Relaxed point defects in Zn2Sc2O5 (R3m)

Each is one defect in a periodic cell, named by the atoms that it adds and removes. Nearby atoms may have rearranged, and its site needn't be the most stable one. Unless it was free, the lattice is the bulk crystal's, which may come from another functional.

O in place of one Sc atom (O46Sc17Zn18, charge -4, atomic moments summing to 0.9 μB), loosely relaxed in r2SCAN:
81
Lattice="-10.0241 0 0 -5.012 8.6811 0 -1.6707 -0.9646 -11.3549" pbc="T T T"
Zn -8.361 -0.915 -11.341
Zn -3.336 1.944 -11.285
Zn -10.016 2.037 -11.289
Zn -6.711 2.041 -11.284
Zn -14.982 4.928 -11.347
Zn -6.731 7.712 -11.273
O -8.366 6.718 -11.001
O -10.16 3.989 -10.852
O -6.577 3.998 -10.852
O -8.36 0.962 -10.81
O -13.346 3.906 -10.781
O -11.695 6.821 -10.773
O -11.672 0.975 -10.702
O -5.037 0.95 -10.748
O -15.027 6.832 -10.729
O -8.361 3.103 -9.437
Sc -8.353 1.243 -8.662
Sc -11.765 0.867 -8.554
Sc -4.946 0.863 -8.601
O -3.344 1.968 -8.631
Sc -13.363 3.901 -8.634
Sc -9.881 3.974 -8.593
Sc -6.838 3.984 -8.6
O -11.691 4.877 -8.604
O -5.014 4.874 -8.629
Sc -15.062 6.835 -8.589
Sc -11.646 6.833 -8.622
O -13.35 7.872 -8.611
O -6.493 1.958 -8.351
O -6.741 7.646 -8.357
O -10.208 1.95 -8.311
O -9.953 7.651 -8.33
O -8.362 5.175 -7.938
O -13.364 3.877 -6.478
O -11.764 0.984 -6.354
O -8.348 1.044 -6.432
O -4.946 0.999 -6.384
O -10.069 3.884 -6.374
O -6.631 3.893 -6.382
O -14.97 6.767 -6.424
O -11.758 6.76 -6.43
Zn -10.018 7.72 -6.066
Zn -8.354 4.887 -5.992
Zn -6.671 7.713 -6.023
Zn -10.062 1.945 -5.923
Zn -6.635 1.952 -5.93
Zn -11.717 4.856 -5.9
Zn -4.98 4.857 -5.89
Zn -13.354 7.814 -5.903
Zn -3.348 1.98 -5.83
O -8.346 6.812 -5.574
O -8.362 4.704 -4.003
O -10.155 7.84 -3.962
O -10.032 1.964 -3.914
O -6.683 1.962 -3.922
O -3.334 2.015 -3.871
O -11.726 4.829 -3.927
O -4.967 4.851 -3.917
O -13.383 7.783 -3.924
O -6.54 7.826 -3.915
Sc -8.356 6.805 -3.352
Sc -5.024 0.991 -2.953
Sc -10.027 3.887 -2.962
Sc -6.677 3.886 -2.966
Sc -11.695 6.814 -3.001
Sc -8.359 1.011 -2.943
Sc -1.653 0.986 -2.933
Sc -3.341 3.905 -2.902
Sc -5.018 6.806 -2.927
O -6.715 5.793 -2.064
O -10.016 5.85 -2.084
O -3.36 0.014 -2.047
O -13.331 5.861 -1.959
O -6.701 0.034 -1.949
O -9.981 0.066 -1.913
O -11.676 2.935 -1.899
O -8.356 2.939 -1.925
O -5.026 2.943 -1.917
Zn -6.714 5.774 -0.054
Zn -10.061 5.893 -0.111
Zn -8.317 8.653 -0.054

Zn in place of one O atom (O44Sc18Zn19, charge +2), loosely relaxed in r2SCAN:
81
Lattice="-10.0241 0 0 -5.012 8.6811 0 -1.6707 -0.9646 -11.3549" pbc="T T T"
Zn -11.455 -0.825 -11.271
Zn -5.241 -0.84 -11.267
Zn -8.358 4.553 -11.267
O -13.369 3.855 -10.75
O -11.679 1.022 -10.722
O -8.352 0.963 -10.723
O -5.034 1.016 -10.734
O -10.066 3.806 -10.732
O -6.645 3.81 -10.735
O -14.978 6.738 -10.726
O -11.759 6.742 -10.735
O -8.354 4.908 -8.752
O -9.946 7.668 -8.739
O -6.759 7.672 -8.725
Sc -5.006 0.95 -8.611
Sc -11.702 0.953 -8.602
Sc -8.352 0.965 -8.598
O -10.028 1.929 -8.566
O -6.674 1.931 -8.57
O -3.342 1.922 -8.593
Sc -13.366 3.859 -8.645
Sc -10.019 3.868 -8.611
Sc -6.691 3.869 -8.612
O -11.689 4.825 -8.607
O -5.018 4.825 -8.595
Sc -15.05 6.753 -8.6
Sc -11.683 6.752 -8.608
O -13.365 7.71 -8.562
Sc -8.356 6.746 -8.153
O -11.702 0.953 -6.474
O -8.35 0.971 -6.46
O -5.009 0.951 -6.489
O -13.36 3.866 -6.487
O -10.005 3.877 -6.49
O -6.697 3.875 -6.491
O -15.055 6.759 -6.477
O -11.671 6.762 -6.49
O -8.364 6.747 -6.202
Zn -10.018 1.939 -5.902
Zn -6.681 1.936 -5.904
Zn -3.35 1.954 -5.9
Zn -11.697 4.825 -5.889
Zn -5 4.813 -5.899
Zn -13.358 7.725 -5.902
Zn -8.351 4.723 -5.809
Zn -10.112 7.776 -5.812
Zn -6.61 7.765 -5.815
O -10.015 1.933 -3.938
O -6.674 1.936 -3.935
O -3.361 1.924 -3.936
O -11.689 4.825 -3.931
O -8.339 4.788 -3.888
O -5.028 4.81 -3.936
O -13.359 7.721 -3.938
O -10.048 7.745 -3.889
O -6.666 7.724 -3.899
Sc -1.669 1.029 -3.052
Sc -8.402 6.723 -3.069
Sc -4.954 6.719 -3.052
Sc -8.333 0.975 -2.977
Sc -3.332 3.863 -2.958
Sc -5.034 0.983 -2.948
Sc -6.676 3.826 -2.949
Sc -10.033 3.858 -2.922
Sc -11.699 6.742 -2.925
O -6.699 0.024 -1.951
O -11.699 2.886 -1.962
O -5.019 2.888 -1.953
O -13.373 5.786 -1.963
O -10.017 5.791 -1.96
O -10.093 -0.039 -1.913
O -3.262 -0.047 -1.918
O -8.34 2.866 -1.949
O -6.684 5.882 -1.91
Zn -6.68 7.715 -0.838
Zn -6.689 0.017 -0.003
Zn -8.341 2.878 -0.002
Zn -5.027 2.883 -0.002
Zn -1.675 2.899 -0.006
Zn -10.034 5.782 -0.005
Zn -3.339 5.781 -0.007

Zn in place of one O atom (O44Sc18Zn19, charge +4), loosely relaxed in r2SCAN:
81
Lattice="-10.0241 0 0 -5.012 8.6811 0 -1.6707 -0.9646 -11.3549" pbc="T T T"
Zn -15.016 4.811 -11.351
Zn -8.37 -0.95 -11.342
Zn -11.211 -0.681 -11.287
Zn -5.487 -0.697 -11.304
Zn -10.026 1.913 -11.341
Zn -6.696 1.925 -11.341
Zn -13.371 1.96 -11.348
Zn -8.363 4.28 -11.295
Zn -11.724 4.811 -11.347
O -11.703 1.039 -10.694
O -8.356 0.967 -10.717
O -5.019 1.037 -10.723
O -10.093 3.808 -10.717
O -6.623 3.821 -10.723
O -13.371 3.859 -10.74
O -14.977 6.714 -10.696
O -11.775 6.724 -10.72
O -8.355 4.967 -8.785
O -9.893 7.637 -8.781
O -6.807 7.643 -8.744
Sc -4.997 0.932 -8.586
Sc -8.352 0.965 -8.573
O -10.036 1.93 -8.559
O -6.666 1.935 -8.577
O -3.34 1.918 -8.565
Sc -13.364 3.861 -8.623
Sc -10.009 3.881 -8.571
Sc -6.702 3.884 -8.585
O -11.684 4.828 -8.588
O -5.021 4.829 -8.563
Sc -11.664 6.754 -8.574
O -13.366 7.702 -8.554
Sc -11.709 0.935 -8.542
Sc -15.068 6.757 -8.541
Sc -8.358 6.745 -7.996
O -5.01 0.938 -6.467
O -13.354 3.867 -6.46
O -9.996 3.884 -6.46
O -6.71 3.878 -6.468
O -11.657 6.766 -6.461
O -11.702 0.928 -6.415
O -8.347 0.971 -6.44
O -15.073 6.767 -6.415
O -8.36 6.75 -6.033
Zn -10.011 1.939 -5.903
Zn -6.68 1.935 -5.922
Zn -3.357 1.957 -5.904
Zn -11.697 4.826 -5.858
Zn -4.999 4.798 -5.903
Zn -13.35 7.728 -5.905
Zn -8.352 4.696 -5.752
Zn -10.134 7.789 -5.754
Zn -6.599 7.768 -5.698
O -10.008 1.933 -3.92
O -6.674 1.938 -3.926
O -3.37 1.916 -3.919
O -11.682 4.829 -3.896
O -5.035 4.802 -3.918
O -13.351 7.727 -3.921
O -8.321 4.773 -3.831
O -6.652 7.731 -3.754
O -10.049 7.769 -3.832
Sc -1.671 1.121 -3.101
Sc -8.467 6.686 -3.121
Sc -4.873 6.67 -3.106
Sc -8.315 0.985 -2.983
Sc -5.07 1.011 -2.948
Sc -6.67 3.792 -2.942
Sc -10.032 3.86 -2.888
Sc -3.325 3.864 -2.941
Sc -11.693 6.741 -2.891
O -11.7 2.887 -1.955
O -13.372 5.785 -1.958
O -10.008 5.795 -1.951
O -6.705 0.044 -1.937
O -8.327 2.85 -1.934
O -5.025 2.884 -1.939
O -10.078 -0.029 -1.776
O -3.238 -0.049 -1.774
O -6.673 5.887 -1.774
Zn -6.654 7.725 -1.254

Zn in place of one O atom (O44Sc18Zn19, charge -2), loosely relaxed in r2SCAN:
81
Lattice="-10.0241 0 0 -5.012 8.6811 0 -1.6707 -0.9646 -11.3549" pbc="T T T"
Zn -13.377 1.983 -11.297
O -10.405 3.572 -10.862
O -14.964 6.815 -10.871
O -4.978 0.885 -10.761
O -6.536 3.675 -10.823
O -11.611 6.779 -10.778
O -8.326 0.933 -10.733
O -11.693 1.03 -10.656
O -13.418 3.917 -10.735
Zn -7.81 6.124 -10.354
Sc -9.96 3.991 -8.852
Sc -6.806 4.036 -8.789
Sc -15.266 6.793 -8.846
Sc -5.009 0.963 -8.687
Sc -11.675 6.801 -8.685
Sc -8.329 0.957 -8.575
O -6.675 1.985 -8.592
O -3.387 2.011 -8.592
O -9.917 2.052 -8.573
Sc -13.401 3.954 -8.604
O -11.677 4.869 -8.617
O -13.431 7.673 -8.621
Sc -11.662 1.165 -8.536
O -5.05 4.868 -8.547
O -9.9 7.664 -8.545
O -6.7 7.979 -8.228
O -8.458 4.85 -7.944
Sc -8.248 6.803 -7.9
O -8.348 0.949 -6.45
O -4.981 0.968 -6.505
O -13.389 3.915 -6.474
O -15.06 6.771 -6.487
O -11.692 6.782 -6.502
O -11.705 1.114 -6.38
O -10.172 3.83 -6.441
O -6.628 3.836 -6.441
Zn -6.647 1.949 -5.964
Zn -9.997 1.989 -5.882
Zn -3.376 2.014 -5.877
Zn -8.409 4.609 -5.889
Zn -11.721 4.85 -5.892
Zn -5.046 4.874 -5.923
O -8.328 6.858 -5.929
Zn -13.398 7.677 -5.945
Zn -10.142 7.808 -5.825
Zn -6.513 7.892 -5.82
O -6.652 1.892 -3.988
O -8.383 4.73 -3.95
O -13.366 7.675 -3.962
O -10.022 1.935 -3.918
O -3.327 1.946 -3.918
O -11.711 4.818 -3.915
O -4.979 4.824 -3.931
O -10.098 7.739 -3.903
O -6.593 7.751 -3.879
Sc -8.352 6.746 -3.169
Sc -8.331 0.943 -3.02
Sc -6.665 3.812 -3.039
Sc -3.34 3.857 -2.952
Sc -5.003 0.952 -2.935
Sc -1.66 0.97 -2.928
Sc -10.025 3.844 -2.939
Sc -11.706 6.745 -2.949
Sc -4.99 6.737 -2.926
O -9.944 0.035 -1.989
O -6.681 0.011 -1.973
O -3.347 -0.033 -2.025
O -8.307 2.837 -1.999
O -5.026 2.864 -1.984
O -6.739 5.704 -2.042
O -13.361 5.79 -1.959
O -10.009 5.802 -2.015
O -11.683 2.899 -1.912
Zn -7.116 5.449 -0.168
Zn -0.202 0.21 -0.072
Zn -8.345 2.697 -0.059
Zn -10.125 5.843 -0.062
Zn -7.992 8.547 -0.057
Zn -6.6 -0.001 -0.021
Zn -4.965 2.784 -0.026
Zn -3.393 5.824 -0.001

Zn in place of one O atom (O44Sc18Zn19, charge -4), loosely relaxed in r2SCAN:
81
Lattice="-10.0241 0 0 -5.012 8.6811 0 -1.6707 -0.9646 -11.3549" pbc="T T T"
Zn -13.358 1.94 -11.319
Zn -5.065 4.882 -11.345
O -8.35 0.978 -10.809
O -13.351 3.92 -10.837
O -11.774 0.761 -10.733
O -4.952 0.782 -10.75
O -14.945 6.797 -10.703
O -11.822 6.791 -10.748
Zn -8.324 3.663 -10.558
O -10.611 3.451 -10.548
O -6.084 3.468 -10.501
Sc -8.355 6.635 -9.35
Sc -13.363 3.952 -8.792
Sc -8.35 1.183 -8.693
Sc -11.666 6.838 -8.67
Sc -11.766 0.899 -8.628
Sc -4.938 0.903 -8.64
O -3.339 2.006 -8.631
Sc -9.96 3.851 -8.551
Sc -15.054 6.843 -8.62
O -13.358 7.853 -8.552
Sc -6.741 3.852 -8.498
O -11.689 4.914 -8.508
O -5.011 4.918 -8.487
O -9.855 7.621 -8.467
O -6.845 7.614 -8.456
O -10.145 1.858 -8.367
O -6.555 1.857 -8.348
O -8.348 5.108 -8.137
O -11.766 0.976 -6.458
O -4.929 0.973 -6.452
O -13.363 3.903 -6.51
O -15.019 6.822 -6.451
O -11.708 6.817 -6.484
O -8.354 1.045 -6.426
O -10.083 3.874 -6.415
O -6.626 3.879 -6.381
Zn -8.366 4.842 -5.969
Zn -10.036 7.743 -5.959
Zn -13.353 7.805 -5.951
Zn -10.069 1.94 -5.938
Zn -6.633 1.93 -5.942
Zn -3.332 2.02 -5.901
Zn -11.728 4.884 -5.938
Zn -4.964 4.881 -5.913
Zn -6.668 7.758 -5.93
O -8.349 6.798 -5.634
O -10.057 2.035 -3.965
O -6.661 2.033 -3.969
O -8.381 4.719 -3.954
O -13.348 7.781 -3.977
O -10.182 7.862 -3.963
O -3.331 2.071 -3.942
O -11.719 4.896 -3.949
O -4.971 4.889 -3.936
O -6.548 7.922 -3.946
Sc -8.352 6.831 -3.399
Sc -8.35 1.054 -3.051
Sc -5.022 1.042 -2.999
Sc -1.664 1.064 -2.964
Sc -10.028 3.941 -2.969
Sc -6.698 3.946 -2.978
Sc -3.34 3.954 -2.953
Sc -11.693 6.838 -2.962
Sc -4.995 6.866 -2.966
O -6.757 5.942 -2.221
O -3.394 0.097 -2.124
O -6.714 0.103 -1.993
O -9.922 0.167 -2.036
O -8.351 2.924 -1.966
O -5.014 2.965 -1.954
O -13.365 5.882 -1.959
O -10.006 5.878 -2.049
O -11.697 2.976 -1.929
Zn -6.741 6.638 -0.372
Zn -6.71 0.032 -0.051
Zn -9.926 5.844 -0.064
Zn -8.291 8.476 -0.148
Zn -5.104 8.463 -0.112
Zn -8.509 2.725 -0.042
Zn -4.867 2.758 -0.025

Zn in place of one O atom (O44Sc18Zn19, charge +3, atomic moments summing to 0.6 μB), loosely relaxed in r2SCAN:
81
Lattice="-10.0241 0 0 -5.012 8.6811 0 -1.6707 -0.9646 -11.3549" pbc="T T T"
Zn -15.021 4.809 -11.351
Zn -8.366 -0.943 -11.346
Zn -5.373 -0.763 -11.29
Zn -11.325 -0.748 -11.289
Zn -10.013 1.909 -11.346
Zn -6.698 1.92 -11.345
Zn -13.372 1.953 -11.35
Zn -8.361 4.407 -11.286
Zn -11.715 4.814 -11.347
O -11.69 1.031 -10.706
O -8.351 0.966 -10.711
O -5.027 1.027 -10.721
O -10.079 3.805 -10.718
O -6.635 3.814 -10.722
O -13.368 3.858 -10.733
O -14.977 6.726 -10.709
O -11.768 6.734 -10.719
O -8.354 4.939 -8.761
O -9.917 7.651 -8.753
O -6.786 7.656 -8.732
Sc -11.705 0.942 -8.569
Sc -5 0.939 -8.589
Sc -8.351 0.965 -8.572
O -10.031 1.93 -8.563
O -6.668 1.933 -8.566
O -3.34 1.92 -8.576
Sc -13.365 3.86 -8.619
Sc -10.011 3.875 -8.581
Sc -6.697 3.878 -8.59
O -11.684 4.827 -8.584
O -5.019 4.827 -8.577
Sc -15.06 6.756 -8.57
Sc -11.671 6.754 -8.58
O -13.364 7.705 -8.557
Sc -8.356 6.745 -8.057
O -5.009 0.942 -6.467
O -13.36 3.867 -6.461
O -9.998 3.881 -6.463
O -6.707 3.878 -6.469
O -11.663 6.767 -6.462
O -11.7 0.942 -6.445
O -8.346 0.972 -6.44
O -15.063 6.765 -6.448
O -8.364 6.748 -6.104
Zn -10.017 1.939 -5.895
Zn -6.677 1.937 -5.904
Zn -3.35 1.951 -5.892
Zn -11.697 4.826 -5.863
Zn -5.003 4.814 -5.892
Zn -13.357 7.724 -5.896
Zn -8.352 4.709 -5.756
Zn -10.123 7.782 -5.759
Zn -6.599 7.771 -5.752
O -10.013 1.925 -3.92
O -6.67 1.937 -3.92
O -3.359 1.911 -3.916
O -11.685 4.828 -3.904
O -5.038 4.817 -3.916
O -13.364 7.726 -3.92
O -8.324 4.786 -3.837
O -6.659 7.729 -3.835
O -10.041 7.758 -3.838
Sc -8.414 6.716 -3.073
Sc -8.322 0.981 -2.982
Sc -1.666 1.055 -3.049
Sc -4.931 6.708 -3.048
Sc -5.045 0.997 -2.939
Sc -6.668 3.812 -2.939
Sc -10.034 3.859 -2.894
Sc -3.327 3.864 -2.944
Sc -11.697 6.74 -2.897
O -11.7 2.889 -1.95
O -13.371 5.783 -1.951
O -6.702 0.037 -1.939
O -8.329 2.856 -1.938
O -5.021 2.887 -1.94
O -10.014 5.792 -1.945
O -10.114 -0.051 -1.833
O -3.229 -0.058 -1.835
O -6.677 5.913 -1.831
Zn -6.676 7.72 -0.915

Zn in place of one O atom (O44Sc18Zn19, charge -1, atomic moments summing to 0.6 μB), relaxed in r2SCAN:
81
Lattice="-10.0241 0 0 -5.012 8.6811 0 -1.6707 -0.9646 -11.3549" pbc="T T T"
Zn -3.547 2.204 -11.289
Zn -8.281 4.783 -11.331
Zn -5.075 4.8 -11.342
Zn -11.63 4.887 -11.329
Zn -13.373 7.679 -11.344
Zn -7.084 6.697 -10.754
O -11.557 6.839 -10.809
O -8.386 0.921 -10.721
O -5.08 1.054 -10.693
O -11.683 1.469 -10.715
O -6.624 3.655 -10.741
O -9.949 3.906 -10.721
O -13.366 4.032 -10.699
O -15.03 6.7 -10.733
O -6.748 7.78 -8.788
Sc -11.737 1.028 -8.676
Sc -6.719 3.905 -8.674
Sc -11.616 6.808 -8.713
Sc -8.318 0.9 -8.581
Sc -5.062 0.922 -8.602
Sc -10.077 3.803 -8.613
Sc -13.345 3.887 -8.555
O -11.679 4.885 -8.611
Sc -15.094 6.731 -8.612
O -13.378 7.628 -8.607
O -9.837 7.644 -8.639
O -9.986 1.861 -8.493
O -3.422 1.948 -8.535
O -6.701 1.968 -8.459
O -5.001 4.793 -8.505
O -8.448 4.754 -8.348
Sc -8.255 6.674 -8.158
O -11.738 0.922 -6.483
O -11.672 6.745 -6.501
O -15.068 6.762 -6.472
O -8.366 0.907 -6.422
O -5.015 0.915 -6.445
O -10.099 3.813 -6.424
O -13.362 3.872 -6.424
O -6.688 3.851 -6.424
O -8.338 6.735 -6.188
Zn -10.049 1.885 -5.915
Zn -6.689 1.917 -5.927
Zn -3.365 1.93 -5.917
Zn -11.7 4.843 -5.865
Zn -5.04 4.819 -5.895
Zn -13.348 7.667 -5.898
Zn -8.395 4.675 -5.839
Zn -10.095 7.724 -5.82
Zn -6.618 7.749 -5.806
O -6.688 1.885 -3.957
O -10.073 1.915 -3.946
O -3.359 1.906 -3.949
O -11.715 4.786 -3.895
O -8.397 4.76 -3.897
O -5.012 4.807 -3.924
O -13.365 7.635 -3.931
O -10.084 7.653 -3.891
O -6.679 7.675 -3.882
Sc -1.737 0.916 -3.054
Sc -8.359 0.919 -3.002
Sc -5.052 0.91 -2.954
Sc -6.698 3.814 -2.983
Sc -3.38 3.826 -2.976
Sc -10.044 3.808 -2.935
Sc -11.718 6.705 -2.913
Sc -8.389 6.693 -2.944
Sc -5.016 6.726 -2.891
O -3.407 -0.052 -2.01
O -9.97 0.024 -2.022
O -8.35 2.836 -1.972
O -5.038 2.837 -1.988
O -6.718 5.704 -1.962
O -6.711 -0.029 -1.947
O -11.702 2.834 -1.898
O -13.389 5.726 -1.939
O -10.032 5.735 -1.926
Zn -0.726 1.017 -0.469
Zn -3.059 0.123 -0.056
Zn -5.071 2.783 -0.039
Zn -8.252 2.98 -0.029

Zn in place of one O atom (O44Sc18Zn19, charge -3, atomic moments summing to 0.6 μB), loosely relaxed in r2SCAN:
81
Lattice="-10.0241 0 0 -5.012 8.6811 0 -1.6707 -0.9646 -11.3549" pbc="T T T"
Zn -3.343 1.913 -11.319
Zn -5.043 4.863 -11.342
O -13.339 3.89 -10.805
Zn -8.317 3.898 -10.757
O -11.757 0.789 -10.721
O -4.983 0.808 -10.736
O -8.351 1.004 -10.747
O -14.927 6.783 -10.69
O -11.835 6.781 -10.729
O -10.451 3.508 -10.593
O -6.209 3.51 -10.534
Sc -8.356 6.636 -9.393
Sc -13.359 3.92 -8.749
Sc -11.657 6.805 -8.651
Sc -11.762 0.883 -8.609
Sc -4.96 0.893 -8.626
Sc -8.356 1.095 -8.626
O -3.346 1.973 -8.636
Sc -15.068 6.812 -8.608
Sc -9.959 3.851 -8.55
Sc -6.739 3.861 -8.502
O -11.671 4.874 -8.531
O -5.018 4.881 -8.501
O -9.856 7.61 -8.491
O -6.85 7.597 -8.472
O -13.358 7.804 -8.527
O -10.127 1.866 -8.424
O -6.59 1.873 -8.388
O -8.353 5.077 -8.184
O -11.751 0.974 -6.467
O -4.953 0.972 -6.465
O -13.354 3.892 -6.514
O -15.019 6.802 -6.452
O -11.702 6.788 -6.486
O -8.364 1.021 -6.425
O -10.073 3.86 -6.429
O -6.636 3.874 -6.398
Zn -8.368 4.842 -5.961
Zn -10.069 1.938 -5.903
Zn -6.647 1.93 -5.926
Zn -3.339 2.003 -5.897
Zn -11.717 4.862 -5.903
Zn -4.964 4.861 -5.903
Zn -10.042 7.739 -5.947
Zn -6.663 7.749 -5.917
Zn -13.347 7.771 -5.922
O -8.351 6.795 -5.654
O -10.054 2.037 -3.95
O -6.667 2.036 -3.97
O -8.386 4.724 -3.953
O -13.338 7.774 -3.963
O -10.187 7.855 -3.96
O -3.331 2.068 -3.947
O -11.715 4.891 -3.93
O -4.97 4.887 -3.938
O -6.547 7.914 -3.94
Sc -8.358 6.83 -3.403
Sc -5.025 1.042 -3.002
Sc -8.344 1.056 -3.04
Sc -1.666 1.06 -2.957
Sc -10.025 3.937 -2.95
Sc -6.697 3.944 -2.99
Sc -4.981 6.861 -2.976
Sc -3.34 3.944 -2.945
Sc -11.687 6.837 -2.941
O -6.754 5.941 -2.208
O -3.406 0.103 -2.13
O -6.708 0.113 -1.969
O -9.912 0.167 -2.04
O -8.338 2.925 -1.958
O -5.025 2.964 -1.953
O -10.005 5.875 -2.035
O -11.701 2.968 -1.92
O -13.364 5.874 -1.947
Zn -6.743 6.873 -0.475
Zn -9.936 5.833 -0.06
Zn -8.381 8.532 -0.134
Zn -5.023 8.51 -0.1
Zn -6.706 0.056 -0.03
Zn -8.487 2.722 -0.034
Zn -4.901 2.758 -0.027

Sc in place of one O atom (O44Sc19Zn18, charge +1), loosely relaxed in r2SCAN:
81
Lattice="-10.0241 0 0 -5.012 8.6811 0 -1.6707 -0.9646 -11.3549" pbc="T T T"
Zn -8.451 -0.964 -11.345
Zn -6.733 1.994 -11.345
Zn -11.695 4.805 -11.35
Zn -5.321 -0.824 -11.211
Zn -8.582 4.797 -10.877
Zn -1.703 -0.761 -10.829
O -13.455 3.879 -10.834
O -8.356 0.953 -10.716
O -5.067 1.048 -10.738
O -6.72 3.858 -10.68
O -11.836 6.733 -10.726
O -11.646 1.192 -10.561
O -10.19 3.701 -10.601
O -15.022 6.766 -10.603
Sc -13.403 3.866 -8.78
Sc -8.305 6.73 -8.79
O -9.98 7.684 -8.785
Sc -4.993 0.942 -8.585
Sc -8.338 0.958 -8.623
O -6.66 1.9 -8.564
Sc -6.681 3.83 -8.564
O -11.743 4.811 -8.564
Sc -11.669 6.727 -8.588
Sc -11.699 1.024 -8.455
O -3.364 1.954 -8.524
Sc -10.074 3.843 -8.498
O -8.368 4.785 -8.52
O -5.032 4.831 -8.49
Sc -15.003 6.755 -8.471
O -13.327 7.712 -8.47
O -9.987 1.913 -8.386
O -6.644 7.752 -8.442
O -8.373 6.738 -6.56
O -5.004 0.925 -6.471
O -8.304 0.974 -6.454
O -13.343 3.85 -6.51
O -11.617 6.733 -6.485
O -6.689 3.827 -6.444
O -10.048 3.883 -6.403
O -11.704 1.007 -6.335
O -15.001 6.746 -6.308
Zn -4.982 4.741 -5.965
Zn -13.258 7.746 -5.962
Zn -6.737 7.712 -5.959
Zn -9.955 1.947 -5.921
Zn -6.66 1.913 -5.884
Zn -3.386 1.98 -5.897
Zn -11.735 4.814 -5.865
Zn -8.351 4.826 -5.942
Zn -9.986 7.699 -5.892
O -9.962 1.961 -3.955
O -4.971 4.719 -3.99
O -8.345 4.79 -3.963
O -13.239 7.732 -3.999
O -6.743 7.726 -3.992
O -6.646 1.917 -3.915
O -3.383 1.917 -3.913
O -11.697 4.822 -3.897
O -10.006 7.747 -3.916
Sc -4.888 6.688 -3.398
Sc -1.622 1.064 -3.232
Sc -8.423 6.66 -3.147
Sc -5.067 1 -2.969
Sc -8.335 0.949 -2.946
Sc -10.012 3.853 -2.937
Sc -6.657 3.861 -2.947
Sc -3.323 3.857 -2.906
Sc -11.683 6.737 -2.918
O -10.032 -0.087 -2.13
O -6.6 5.865 -2.087
O -11.663 2.849 -1.987
O -8.321 2.882 -1.954
O -13.415 5.825 -2.014
O -9.989 5.776 -1.967
O -6.677 0.008 -1.94
O -5.021 2.888 -1.941
O -3.137 -0.115 -1.796
Sc -6.49 7.65 -1.121
Zn -1.663 2.85 -0.013
Zn -8.336 2.872 -0.005
Zn -3.468 5.862 -0.04

Sc in place of one O atom (O44Sc19Zn18, charge +3), loosely relaxed in r2SCAN:
81
Lattice="-10.0241 0 0 -5.012 8.6811 0 -1.6707 -0.9646 -11.3549" pbc="T T T"
Zn -1.669 -0.957 -11.316
Zn -13.333 1.947 -11.336
Zn -10.064 1.944 -11.33
Zn -6.667 1.897 -11.299
Zn -8.388 4.867 -11.324
Zn -5.358 4.478 -11.206
O -11.837 6.908 -11.128
O -14.816 6.718 -10.852
O -13.463 4.002 -10.831
O -11.68 0.97 -10.735
O -4.995 0.963 -10.718
O -9.999 3.847 -10.674
O -8.379 6.769 -10.715
O -8.382 1.123 -10.625
O -6.928 3.743 -10.602
Sc -11.675 6.756 -9.186
O -3.322 1.973 -8.69
O -5.077 4.797 -8.731
O -6.623 7.688 -8.724
Sc -4.987 0.949 -8.572
Sc -11.683 0.961 -8.603
Sc -13.374 3.906 -8.609
Sc -10.067 3.886 -8.552
Sc -14.971 6.733 -8.638
Sc -8.348 6.764 -8.569
Sc -8.331 0.96 -8.486
O -10.016 1.937 -8.527
O -6.65 1.91 -8.538
O -8.389 4.841 -8.532
O -11.721 4.947 -8.505
O -13.238 7.671 -8.502
O -10.101 7.66 -8.514
Sc -6.736 3.842 -8.403
O -11.704 0.94 -6.481
O -4.967 0.973 -6.46
O -13.394 3.852 -6.5
O -15.044 6.7 -6.543
O -8.284 6.752 -6.458
O -8.335 0.982 -6.415
O -10.021 3.848 -6.423
O -6.676 3.855 -6.344
Zn -13.443 7.727 -5.991
Zn -9.926 7.739 -5.963
Zn -10.036 1.911 -5.908
Zn -3.318 1.938 -5.875
Zn -11.714 4.75 -5.934
O -11.681 6.76 -5.88
Zn -6.622 7.713 -5.891
Zn -6.642 1.9 -5.824
Zn -8.371 4.837 -5.829
Zn -4.99 4.829 -5.809
O -13.504 7.736 -3.991
O -9.986 1.868 -3.941
O -6.626 1.853 -3.872
O -3.306 1.927 -3.914
O -11.639 4.733 -3.89
O -8.369 4.818 -3.857
O -4.926 4.803 -3.855
O -9.873 7.693 -3.929
O -6.58 7.677 -3.931
Sc -11.712 6.788 -3.803
Sc -8.177 6.781 -3.055
Sc -8.349 0.908 -2.976
Sc -4.918 0.939 -2.978
Sc -9.992 3.7 -3.048
Sc -1.613 0.936 -2.934
Sc -6.631 3.807 -2.917
Sc -3.291 3.794 -2.906
Sc -4.964 6.73 -2.882
O -3.244 -0.026 -2.006
O -11.724 8.461 -1.998
O -9.982 -0.024 -1.904
O -11.637 2.836 -1.937
O -8.305 2.826 -1.938
O -4.976 2.83 -1.897
O -6.637 5.761 -1.926
O -13.261 5.799 -1.817
Zn -9.441 5.361 -0.755
Sc -11.709 6.694 -0.726
Zn -6.767 0.495 -0.174
Zn -3.234 0.084 -0.099
